Relaxed structures from a DFT study of Cu substituting for Si at the Σ5 (310)[001] symmetric tilt grain boundary in fluorite NiSi2

They can include metastable forms and reference structures, such as a clean host or a free molecule. Learned potentials proposed many of the starting structures, and made any amorphous part.

A slab (CuNi56Si111), relaxed in r2SCAN with the first 26 atoms held:
168
Lattice="5.3861 8.5162 0 -5.3861 8.5162 0 0 0 37.64" pbc="T T F"
Ni -0.23 6.217 18.13
Ni -0.23 14.733 18.13
Si -4.056 10.479 18.212
Si 1.33 10.479 18.212
Si -1.439 10.577 18.234
Si 3.947 10.577 18.234
Si -1.525 4.531 19.101
Si -1.525 13.046 19.101
Si 1.354 4.805 19.171
Ni -2.628 8.946 19.198
Ni 2.758 8.946 19.198
Si 1.354 13.321 19.171
Ni -4.043 7.02 19.839
Si -1.496 6.996 19.829
Ni 1.343 7.019 19.839
Si 3.89 6.996 19.829
Si 0.082 2.97 19.974
Si 0.082 11.487 19.974
Ni -2.606 5.163 21.07
Ni 2.78 5.162 21.07
Si -3.947 8.991 21.174
Si 1.439 8.991 21.174
Si -1.452 9.127 21.224
Si 3.934 9.127 21.224
Ni 0.034 2.175 22.011
Ni 0.034 10.691 22.011
Si 2.577 12.647 6.543
Si 1.381 2.525 7.279
Si -1.58 11.016 7.315
Si 0.83 11.385 7.42
Si -0.966 3.219 7.723
Si 0.799 4.818 8.084
Cu -0.833 13.098 8.066
Si 1.334 13.908 8.145
Ni -0.077 1.037 8.21
Ni -0.147 9.474 8.217
Si -4.006 7.862 8.812
Si -1.569 7.842 8.936
Si 1.373 7.884 8.909
Si 3.803 7.897 8.888
Ni -2.844 12.036 9.047
Ni 2.515 12.118 9.06
Ni -0.08 6.221 9.757
Si -4.157 10.392 9.839
Si -1.484 10.355 9.821
Si 1.209 10.386 9.784
Si 3.893 10.388 9.782
Ni -0.121 14.752 9.774
Si -1.465 13.035 10.538
Si -1.457 4.528 10.569
Si 1.201 4.477 10.604
Si 1.193 13.024 10.648
Ni -2.84 8.726 10.753
Ni 2.567 8.804 10.784
Si -1.447 7.028 11.42
Si 1.207 7.07 11.424
Si 3.923 7.075 11.421
Ni -0.134 2.777 11.509
Si -4.205 7.044 11.462
Ni -0.144 11.293 11.5
Ni -2.823 5.381 12.346
Ni 2.567 5.386 12.296
Si -4.183 9.601 12.371
Si -1.482 9.614 12.357
Si 1.207 9.628 12.379
Si 3.914 9.633 12.379
Si -1.488 3.667 13.138
Si 1.235 3.672 13.14
Si -1.494 12.187 13.127
Si 1.224 12.176 13.147
Ni -0.143 7.907 13.172
Ni -0.156 16.42 13.191
Si -1.502 6.244 14.024
Si 1.221 6.241 14
Si 3.877 6.238 14.014
Ni -2.82 10.497 14.047
Si 1.218 14.761 14.02
Ni 2.568 10.504 14.066
Ni -0.126 4.531 14.798
Ni -0.138 13.045 14.798
Si -4.184 8.794 14.872
Si -1.469 8.795 14.877
Si 1.204 8.793 14.865
Si 3.909 8.793 14.888
Si -1.455 2.859 15.705
Si 1.211 2.858 15.703
Ni -2.86 7.136 15.732
Ni 2.522 7.126 15.725
Si -1.46 11.368 15.698
Si 1.208 11.38 15.709
Ni -0.099 1.148 16.548
Si -1.496 5.406 16.481
Si 1.181 5.404 16.519
Ni -0.097 9.664 16.546
Si -1.499 13.921 16.482
Si 1.179 13.92 16.518
Ni -2.83 12.255 17.334
Ni 2.556 12.26 17.337
Si -1.474 7.995 17.393
Si 3.909 7.991 17.39
Si -4.135 7.939 17.602
Si 1.249 7.936 17.598
Si -4.003 6.657 22.082
Si 1.383 6.657 22.082
Si -1.302 6.674 22.176
Si 4.084 6.674 22.176
Si -1.335 3.992 22.71
Si 1.429 3.997 22.711
Si -1.335 12.508 22.71
Si 1.429 12.513 22.71
Ni -2.645 8.307 23.073
Ni 2.742 8.306 23.073
Ni 0.05 5.703 23.704
Si -4.003 10.021 23.745
Si 1.384 10.021 23.745
Ni 0.05 14.219 23.704
Si -1.296 10.025 23.768
Si 4.091 10.025 23.768
Si -4.013 7.4 24.64
Si 1.373 7.399 24.64
Ni -2.651 11.719 24.561
Ni 2.735 11.719 24.56
Si -1.278 7.413 24.668
Si 4.109 7.413 24.668
Ni 0.055 0.623 25.442
Si 1.383 4.85 25.398
Si -1.289 4.851 25.392
Ni 0.055 9.139 25.442
Si -1.289 13.368 25.393
Si 1.383 13.365 25.398
Si -1.313 2.313 26.279
Si 1.408 2.314 26.28
Ni -2.649 6.516 26.289
Ni 2.737 6.516 26.289
Si -1.313 10.829 26.28
Si 1.408 10.83 26.279
Ni 0.045 3.988 27.086
Si -3.962 8.264 27.103
Si -1.328 8.265 27.103
Si 1.424 8.265 27.102
Si 4.058 8.265 27.103
Ni 0.045 12.504 27.087
Ni -2.642 9.94 27.924
Ni 2.744 9.941 27.924
Si -1.293 5.669 27.982
Si 1.383 5.668 27.982
Si -1.293 14.184 27.982
Si 1.383 14.184 27.982
Ni 0.045 7.409 28.637
Ni 0.045 15.925 28.637
Si -1.333 3.155 28.884
Si 1.426 3.152 28.878
Si -1.333 11.67 28.884
Si 1.427 11.668 28.878
Ni -2.649 4.89 29.619
Ni 2.738 4.889 29.618
Si -3.996 9.031 29.714
Si -1.295 9.033 29.721
Si 1.39 9.032 29.714
Si 4.091 9.034 29.72
Ni 0.049 2.18 30.315
Ni 0.049 10.697 30.316
Si -1.155 6.487 30.467
Si 1.248 6.485 30.468
Si -1.157 15.003 30.467
Si 1.246 15 30.468
Ni -2.648 7.993 31.139
Ni 2.738 7.996 31.139

A slab (CuNi56Si111), relaxed in r2SCAN with the first 26 atoms held:
168
Lattice="5.3861 8.5162 0 -5.3861 8.5162 0 0 0 37.64" pbc="T T F"
Ni -0.23 6.217 18.13
Ni -0.23 14.733 18.13
Si -4.056 10.479 18.212
Si 1.33 10.479 18.212
Si -1.439 10.577 18.234
Si 3.947 10.577 18.234
Si -1.525 4.531 19.101
Si -1.525 13.046 19.101
Si 1.354 4.805 19.171
Ni -2.628 8.946 19.198
Ni 2.758 8.946 19.198
Si 1.354 13.321 19.171
Ni -4.043 7.02 19.839
Si -1.496 6.996 19.829
Ni 1.343 7.019 19.839
Si 3.89 6.996 19.829
Si 0.082 2.97 19.974
Si 0.082 11.487 19.974
Ni -2.606 5.163 21.07
Ni 2.78 5.162 21.07
Si -3.947 8.991 21.174
Si 1.439 8.991 21.174
Si -1.452 9.127 21.224
Si 3.934 9.127 21.224
Ni 0.034 2.175 22.011
Ni 0.034 10.691 22.011
Si 2.577 12.66 6.602
Si 2.542 4.482 6.686
Si 1.414 2.464 7.296
Si 0.795 11.497 7.531
Si -0.954 3.155 7.582
Si 0.717 4.917 8.064
Si -0.916 13.181 8.069
Cu 1.468 14.037 8.141
Ni -0.044 1.016 8.179
Ni -0.103 9.476 8.269
Si -4.065 7.804 8.838
Si -1.603 7.859 8.909
Si 1.401 7.904 8.905
Si 3.833 7.906 8.867
Ni -2.834 12.062 9.018
Ni 2.63 12.049 9.061
Ni -0.058 6.256 9.763
Si -4.145 10.39 9.835
Si -1.509 10.357 9.766
Si 1.246 10.409 9.789
Si 3.965 10.384 9.781
Ni -0.202 14.7 9.752
Si -1.458 4.548 10.586
Si 1.214 4.497 10.597
Si -1.475 12.979 10.598
Si 1.248 13.031 10.566
Ni -2.875 8.714 10.759
Ni 2.598 8.794 10.777
Si -4.238 7.029 11.444
Si -1.453 7.042 11.41
Si 1.225 7.078 11.441
Si 3.927 7.055 11.427
Ni -0.1 2.801 11.522
Ni -0.131 11.286 11.494
Ni -2.831 5.393 12.346
Ni 2.57 5.377 12.323
Si -1.484 9.607 12.326
Si -4.179 9.605 12.377
Si 1.219 9.627 12.367
Si 3.927 9.653 12.371
Si -1.487 3.68 13.13
Si -1.478 12.178 13.136
Si 1.224 12.188 13.13
Si 1.243 3.673 13.156
Ni -0.14 7.915 13.168
Ni -0.163 16.433 13.195
Si 1.217 6.245 14.003
Si 3.88 6.244 14.021
Si -1.506 6.252 14.022
Ni -2.804 10.497 14.042
Si 1.219 14.772 14.02
Ni 2.57 10.516 14.058
Ni -0.132 4.536 14.8
Ni -0.134 13.053 14.8
Si -4.178 8.797 14.87
Si -1.464 8.795 14.876
Si 1.208 8.806 14.861
Si 3.904 8.802 14.885
Si -1.454 2.861 15.702
Si 1.212 2.861 15.694
Ni -2.857 7.141 15.74
Ni 2.518 7.134 15.726
Si -1.451 11.371 15.701
Si 1.208 11.384 15.702
Ni -0.096 1.152 16.546
Si -1.5 5.409 16.483
Si 1.182 5.406 16.52
Ni -0.093 9.667 16.547
Si -1.503 13.924 16.482
Si 1.185 13.925 16.518
Ni -2.831 12.253 17.331
Ni 2.555 12.258 17.337
Si -1.471 7.998 17.395
Si 3.912 7.995 17.389
Si -4.135 7.942 17.603
Si 1.248 7.939 17.6
Si -4.003 6.656 22.082
Si 1.383 6.656 22.082
Si -1.302 6.674 22.176
Si 4.084 6.674 22.176
Si -1.336 3.991 22.71
Si 1.429 3.996 22.711
Si -1.335 12.507 22.71
Si 1.429 12.512 22.71
Ni -2.645 8.307 23.074
Ni 2.741 8.306 23.074
Ni 0.05 5.702 23.704
Si -4.003 10.02 23.746
Si 1.383 10.02 23.746
Ni 0.05 14.218 23.704
Si -1.295 10.024 23.769
Si 4.091 10.024 23.768
Si -4.013 7.399 24.64
Si 1.373 7.399 24.64
Ni -2.651 11.719 24.561
Ni 2.735 11.718 24.561
Si -1.278 7.412 24.668
Si 4.108 7.412 24.668
Ni 0.055 0.622 25.442
Si 1.382 4.848 25.398
Si -1.29 4.85 25.392
Ni 0.054 9.137 25.443
Si -1.289 13.367 25.393
Si 1.382 13.364 25.398
Si -1.313 2.312 26.279
Si 1.408 2.313 26.28
Ni -2.649 6.514 26.29
Ni 2.737 6.514 26.289
Si -1.313 10.828 26.28
Si 1.408 10.829 26.28
Ni 0.044 3.987 27.087
Si -3.962 8.263 27.103
Si -1.329 8.263 27.104
Si 1.423 8.263 27.103
Si 4.057 8.263 27.103
Ni 0.044 12.503 27.087
Ni -2.643 9.939 27.924
Ni 2.744 9.939 27.924
Si -1.293 5.667 27.983
Si 1.383 5.667 27.982
Si -1.293 14.183 27.982
Si 1.383 14.183 27.982
Ni 0.045 7.407 28.638
Ni 0.044 15.924 28.638
Si -1.333 3.153 28.884
Si 1.426 3.15 28.878
Si -1.333 11.669 28.884
Si 1.426 11.666 28.878
Ni -2.649 4.887 29.619
Ni 2.737 4.887 29.618
Si -3.997 9.03 29.714
Si -1.296 9.032 29.721
Si 1.39 9.03 29.714
Si 4.09 9.032 29.72
Ni 0.049 2.179 30.316
Ni 0.049 10.695 30.316
Si -1.156 6.485 30.468
Si 1.247 6.483 30.468
Si -1.157 15.001 30.467
Si 1.246 14.999 30.469
Ni -2.648 7.993 31.139
Ni 2.738 7.995 31.139

A slab (CuNi56Si111), relaxed in r2SCAN with the first 26 atoms held:
168
Lattice="5.3861 8.5162 0 -5.3861 8.5162 0 0 0 37.64" pbc="T T F"
Ni -0.23 6.217 18.13
Ni -0.23 14.733 18.13
Si -4.056 10.479 18.212
Si 1.33 10.479 18.212
Si -1.439 10.577 18.234
Si 3.947 10.577 18.234
Si -1.525 4.531 19.101
Si -1.525 13.046 19.101
Si 1.354 4.805 19.171
Ni -2.628 8.946 19.198
Ni 2.758 8.946 19.198
Si 1.354 13.321 19.171
Ni -4.043 7.02 19.839
Si -1.496 6.996 19.829
Ni 1.343 7.019 19.839
Si 3.89 6.996 19.829
Si 0.082 2.97 19.974
Si 0.082 11.487 19.974
Ni -2.606 5.163 21.07
Ni 2.78 5.162 21.07
Si -3.947 8.991 21.174
Si 1.439 8.991 21.174
Si -1.452 9.127 21.224
Si 3.934 9.127 21.224
Ni 0.034 2.175 22.011
Ni 0.034 10.691 22.011
Si 2.438 4.185 6.604
Si 2.513 12.953 6.674
Si 1.438 10.892 7.269
Si 0.715 2.875 7.513
Si -0.981 11.838 7.598
Si -0.942 4.548 8.051
Ni -0.241 9.714 8.108
Si 0.74 13.478 8.082
Si 1.61 5.674 8.245
Ni -0.105 0.875 8.286
Si -3.945 7.869 8.901
Si -1.503 7.948 8.861
Cu 1.328 7.9 8.876
Si 3.711 7.854 8.961
Ni 2.514 12.026 9.01
Ni -2.854 12.185 9.045
Ni -0.232 6.115 9.652
Si 1.209 10.296 9.776
Si 3.865 10.342 9.764
Si -4.164 10.421 9.781
Si -1.503 10.464 9.773
Ni -0.042 14.792 9.782
Si -1.5 4.446 10.584
Si 1.181 4.526 10.63
Si 1.206 12.999 10.591
Si -1.456 13.078 10.581
Ni 2.546 8.747 10.837
Ni -2.794 8.819 10.763
Si 1.147 7.036 11.394
Si -1.453 7.059 11.372
Si 3.937 7.052 11.43
Ni -0.13 2.776 11.505
Si -4.15 7.095 11.453
Ni -0.123 11.312 11.495
Ni -2.811 5.384 12.308
Ni 2.554 5.383 12.337
Si -4.17 9.627 12.369
Si -1.461 9.649 12.367
Si 1.19 9.623 12.383
Si 3.913 9.625 12.363
Si -1.488 3.668 13.142
Si -1.49 12.188 13.129
Si 1.234 12.187 13.136
Si 1.229 3.663 13.151
Ni -0.172 7.902 13.171
Ni -0.133 16.434 13.186
Si -1.508 6.24 14.019
Si 1.216 6.257 14.005
Si 3.877 6.253 14.015
Si 1.225 14.762 14.002
Ni -2.814 10.505 14.061
Ni 2.569 10.512 14.058
Ni -0.133 4.534 14.801
Ni -0.132 13.054 14.789
Si -4.176 8.801 14.874
Si -1.48 8.789 14.878
Si 1.198 8.794 14.855
Si 3.917 8.803 14.879
Si -1.455 2.858 15.707
Si 1.21 2.864 15.704
Ni -2.865 7.127 15.732
Ni 2.525 7.142 15.729
Si -1.453 11.378 15.698
Si 1.206 11.383 15.703
Si -1.5 5.405 16.484
Si 1.184 5.411 16.515
Ni -0.098 9.665 16.54
Si -1.499 13.927 16.478
Si 1.179 13.919 16.518
Ni -0.096 1.152 16.55
Ni -2.829 12.26 17.334
Ni 2.553 12.256 17.338
Si -1.474 7.994 17.39
Si 3.911 7.996 17.391
Si -4.137 7.939 17.599
Si 1.25 7.941 17.601
Si -4.003 6.657 22.082
Si 1.383 6.656 22.082
Si -1.302 6.674 22.177
Si 4.083 6.674 22.176
Si -1.335 3.991 22.71
Si 1.429 3.997 22.71
Si -1.336 12.507 22.71
Si 1.429 12.513 22.71
Ni -2.645 8.306 23.074
Ni 2.741 8.306 23.074
Ni 0.05 5.702 23.705
Si -4.003 10.02 23.746
Si 1.383 10.02 23.745
Ni 0.05 14.218 23.704
Si -1.296 10.024 23.768
Si 4.091 10.024 23.769
Si -4.013 7.399 24.64
Si 1.373 7.399 24.64
Ni -2.651 11.719 24.561
Ni 2.735 11.719 24.561
Si -1.278 7.412 24.668
Si 4.108 7.412 24.668
Ni 0.054 0.622 25.443
Si 1.382 4.849 25.398
Si -1.289 4.851 25.393
Ni 0.055 9.138 25.442
Si -1.29 13.367 25.392
Si 1.382 13.365 25.398
Si -1.313 2.313 26.28
Si 1.408 2.313 26.28
Ni -2.649 6.515 26.29
Ni 2.737 6.515 26.29
Si -1.313 10.829 26.279
Si 1.408 10.83 26.28
Ni 0.044 3.987 27.087
Si -3.962 8.263 27.103
Si -1.328 8.264 27.103
Si 1.424 8.264 27.103
Si 4.057 8.264 27.104
Ni 0.044 12.504 27.087
Ni -2.642 9.939 27.924
Ni 2.743 9.94 27.924
Si -1.293 5.668 27.983
Si 1.383 5.667 27.982
Si -1.293 14.184 27.983
Si 1.383 14.184 27.982
Ni 0.045 7.408 28.638
Ni 0.045 15.924 28.638
Si -1.333 3.154 28.884
Si 1.426 3.151 28.878
Si -1.333 11.67 28.884
Si 1.426 11.667 28.878
Ni -2.649 4.888 29.619
Ni 2.737 4.888 29.619
Si -3.996 9.031 29.714
Si -1.296 9.032 29.721
Si 1.39 9.031 29.714
Si 4.09 9.033 29.72
Ni 0.049 2.179 30.316
Ni 0.049 10.696 30.316
Si -1.156 6.486 30.468
Si 1.247 6.484 30.469
Si -1.157 15.002 30.468
Si 1.247 15 30.469
Ni -2.648 7.994 31.139
Ni 2.738 7.995 31.139

A slab (CuNi56Si111), relaxed in r2SCAN with the first 26 atoms held:
168
Lattice="5.3861 8.5162 0 -5.3861 8.5162 0 0 0 37.64" pbc="T T F"
Ni -0.23 6.217 18.13
Ni -0.23 14.733 18.13
Si -4.056 10.479 18.212
Si 1.33 10.479 18.212
Si -1.439 10.577 18.234
Si 3.947 10.577 18.234
Si -1.525 4.531 19.101
Si -1.525 13.046 19.101
Si 1.354 4.805 19.171
Ni -2.628 8.946 19.198
Ni 2.758 8.946 19.198
Si 1.354 13.321 19.171
Ni -4.043 7.02 19.839
Si -1.496 6.996 19.829
Ni 1.343 7.019 19.839
Si 3.89 6.996 19.829
Si 0.082 2.97 19.974
Si 0.082 11.487 19.974
Ni -2.606 5.163 21.07
Ni 2.78 5.162 21.07
Si -3.947 8.991 21.174
Si 1.439 8.991 21.174
Si -1.452 9.127 21.224
Si 3.934 9.127 21.224
Ni 0.034 2.175 22.011
Ni 0.034 10.691 22.011
Si 2.555 4.208 6.508
Si 2.555 12.724 6.508
Si 1.26 2.429 7.277
Si 1.26 10.947 7.277
Si -0.973 3.22 7.651
Si -0.974 11.735 7.651
Si 0.85 4.912 8.06
Si 0.851 13.429 8.06
Ni -0.114 0.994 8.221
Ni -0.114 9.51 8.221
Si -4.032 7.878 8.911
Si -1.598 7.87 8.908
Si 1.354 7.878 8.912
Si 3.789 7.87 8.909
Ni -2.832 12.037 9.004
Ni 2.554 12.037 9.003
Ni -0.074 6.218 9.738
Ni -0.074 14.734 9.739
Si -4.156 10.373 9.834
Si -1.477 10.365 9.805
Si 1.23 10.373 9.834
Si 3.909 10.365 9.805
Si -1.466 4.524 10.548
Si -1.466 13.04 10.548
Si 1.226 4.482 10.595
Si 1.226 12.998 10.595
Ni -2.822 8.768 10.792
Ni 2.564 8.768 10.792
Si -4.187 7.05 11.441
Si -1.448 7.042 11.4
Si 1.199 7.05 11.441
Si 3.939 7.042 11.4
Ni -0.121 2.786 11.505
Ni -0.121 11.302 11.505
Ni -2.819 5.378 12.317
Ni 2.567 5.378 12.316
Si -4.179 9.616 12.387
Si -1.466 9.633 12.374
Si 1.207 9.616 12.387
Si 3.92 9.633 12.375
Si -1.483 3.671 13.129
Si 1.235 3.669 13.149
Si -1.483 12.187 13.128
Si 1.235 12.185 13.149
Ni -0.15 7.903 13.173
Ni -0.15 16.419 13.174
Si -1.508 6.242 14.02
Si 1.222 6.241 14.003
Si 3.878 6.242 14.02
Si 1.223 14.757 14.004
Ni -2.815 10.506 14.057
Ni 2.571 10.506 14.057
Ni -0.132 4.533 14.8
Ni -0.132 13.049 14.799
Si -4.182 8.795 14.866
Si -1.473 8.792 14.881
Si 1.204 8.795 14.866
Si 3.913 8.792 14.881
Si -1.454 2.858 15.702
Si 1.209 2.862 15.707
Ni -2.865 7.132 15.729
Ni 2.521 7.132 15.728
Si -1.454 11.374 15.702
Si 1.209 11.379 15.707
Ni -0.098 1.147 16.545
Si -1.499 5.407 16.483
Si 1.181 5.405 16.519
Ni -0.098 9.663 16.544
Si -1.499 13.924 16.482
Si 1.181 13.92 16.519
Ni -2.83 12.258 17.336
Ni 2.556 12.258 17.335
Si -1.475 7.993 17.392
Si 3.911 7.993 17.391
Si -4.136 7.938 17.601
Si 1.25 7.938 17.601
Si -4.001 6.659 22.082
Si 1.38 6.654 22.084
Si -1.304 6.678 22.178
Si 4.088 6.671 22.176
Si -1.331 3.992 22.701
Si 1.431 3.997 22.722
Si -1.337 12.506 22.717
Si 1.431 12.514 22.701
Ni -2.646 8.309 23.078
Ni 2.741 8.305 23.066
Ni 0.043 5.7 23.706
Si 1.384 10.015 23.742
Ni 0.058 14.215 23.703
Si -4.001 10.026 23.751
Si -1.298 10.03 23.775
Si 4.096 10.018 23.765
Ni 2.74 11.719 24.532
Si 1.37 7.401 24.633
Ni -2.653 11.728 24.583
Si -4.009 7.397 24.652
Si -1.283 7.41 24.677
Si 4.113 7.414 24.656
Ni 0.054 0.618 25.444
Si -1.295 4.85 25.392
Si 1.376 4.861 25.415
Ni 0.057 9.134 25.445
Si -1.281 13.375 25.401
Si 1.394 13.361 25.39
Si -1.307 2.328 26.255
Si 1.404 2.31 26.302
Ni -2.652 6.51 26.313
Ni 2.74 6.54 26.271
Si -1.31 10.819 26.291
Si 1.417 10.836 26.255
Ni 0.022 3.99 27.088
Si -3.99 8.245 27.122
Si -1.312 8.25 27.112
Si 1.449 8.3 27.111
Si 4.037 8.302 27.098
Ni 0.076 12.493 27.078
Ni -2.646 9.9 27.931
Ni 2.752 10.03 27.926
Si -1.291 14.171 27.934
Si 1.412 5.646 28
Si -1.286 5.685 28.016
Si 1.37 14.198 28.011
Ni 0.084 7.41 28.622
Ni -0.028 15.911 28.645
Si 1.435 3.136 28.849
Si -1.279 11.584 28.84
Si 1.448 11.739 28.938
Si -1.335 3.25 28.953
Ni 2.847 4.762 29.535
Si 4.129 9.113 29.634
Ni -2.663 5.042 29.743
Si -3.98 8.973 29.749
Si 1.403 9.043 29.708
Si -1.314 8.98 29.754
Ni 0.089 2.2 30.311
Ni 0.061 10.681 30.327
Cu 1.465 6.539 30.397
Si -0.884 6.457 30.491
Si 3.983 6.518 30.478
Si 0.973 14.938 30.522
Ni -2.66 7.622 30.977
Ni 2.875 8.318 31.199
